Relaxed structures: Al0.125Ga0.875As0.4375P0.5625/Al0.1875Ga0.8125As on GaAs(001)

Each layer is strained to the substrate's lattice, and an alloy is one quasirandom cell.

A superlattice of the two layers (Al8As35Ga40P13), relaxed in r2SCAN:
96
Lattice="7.9917 0 0 0 7.9917 0 0 0 33.2267" pbc="T T T"
Al 7.946 0.003 0.651
Ga 4 4.006 0.687
Ga 7.988 3.995 0.669
Ga 4.043 7.982 0.665
P 1.991 4.005 1.993
P 6.002 4.004 1.995
As 1.991 7.985 2.014
P 6.002 7.984 2.017
Ga 5.996 2.012 3.309
Ga 1.998 2.055 3.342
Ga 6.035 5.98 3.345
Al 1.958 5.941 3.372
As 4.004 2.024 4.733
As 7.985 2.02 4.731
As 4.001 5.968 4.726
P 7.987 5.968 4.712
Ga 0 7.935 6.045
Ga 7.985 4.049 6.124
Ga 3.997 7.989 6.095
Ga 4.004 4 6.176
P 1.984 4.012 7.469
P 6.01 4.011 7.466
As 1.982 7.978 7.474
As 6.011 7.979 7.473
Ga 1.945 2.05 8.813
Ga 6.047 2.057 8.803
Ga 5.998 5.937 8.846
Ga 1.995 5.944 8.859
As 4.004 2.02 10.165
P 7.983 2.025 10.17
P 4.004 5.968 10.163
P 7.984 5.97 10.169
Al 7.95 -0.001 11.444
Ga 7.987 3.999 11.513
Ga 4.041 7.939 11.491
Ga 3.999 4.046 11.554
P 1.984 4.014 12.848
P 6.006 4.011 12.849
As 1.982 7.976 12.827
P 6.011 7.976 12.825
Ga 5.995 1.998 14.131
Ga 1.998 2.042 14.164
Al 1.941 5.954 14.219
Ga 6.046 5.994 14.185
As 4.005 2.003 15.557
As 7.983 1.999 15.561
As 4.002 5.989 15.553
P 7.982 5.987 15.576
Ga 7.978 4.032 16.94
Al 7.989 7.948 16.927
Ga 4.008 4 16.968
Ga 3.997 7.988 16.961
As 1.991 4.002 18.355
As 5.999 4.001 18.377
As 1.988 7.984 18.354
As 6.002 7.986 18.359
Ga 1.992 1.997 19.764
Ga 5.999 1.994 19.773
Ga 2 5.993 19.778
Ga 5.991 5.997 19.785
As 0.002 1.996 21.193
As 3.994 1.997 21.18
As 0.001 5.994 21.195
As 3.994 5.994 21.195
Al 0.001 0 22.599
Ga 3.995 0.002 22.605
Al 0 3.995 22.598
Ga 3.995 3.992 22.604
As 1.996 0.001 24.014
As 5.996 0.001 24.014
As 1.997 3.994 24.012
As 5.995 3.994 24.012
Ga 2.001 1.998 25.428
Ga 5.991 1.999 25.43
Ga 2.002 5.993 25.427
Ga 5.99 5.992 25.429
As 0.002 1.995 26.839
As 3.994 1.996 26.842
As 0.002 5.996 26.841
As 3.994 5.995 26.842
Ga 0.005 3.994 28.248
Ga 3.991 3.996 28.249
Al 0.001 0.001 28.254
Ga 3.995 0 28.258
As 5.992 3.993 29.646
As 1.997 0.002 29.669
As 5.995 0.002 29.665
As 2 3.994 29.669
Ga 2.005 1.998 31.089
Ga 5.986 2.009 31.071
Ga 1.998 5.994 31.081
Ga 5.994 5.983 31.06
As 4.006 2.005 32.501
As 7.981 2.003 32.479
As 4.006 5.987 32.48
As 7.982 5.991 32.48
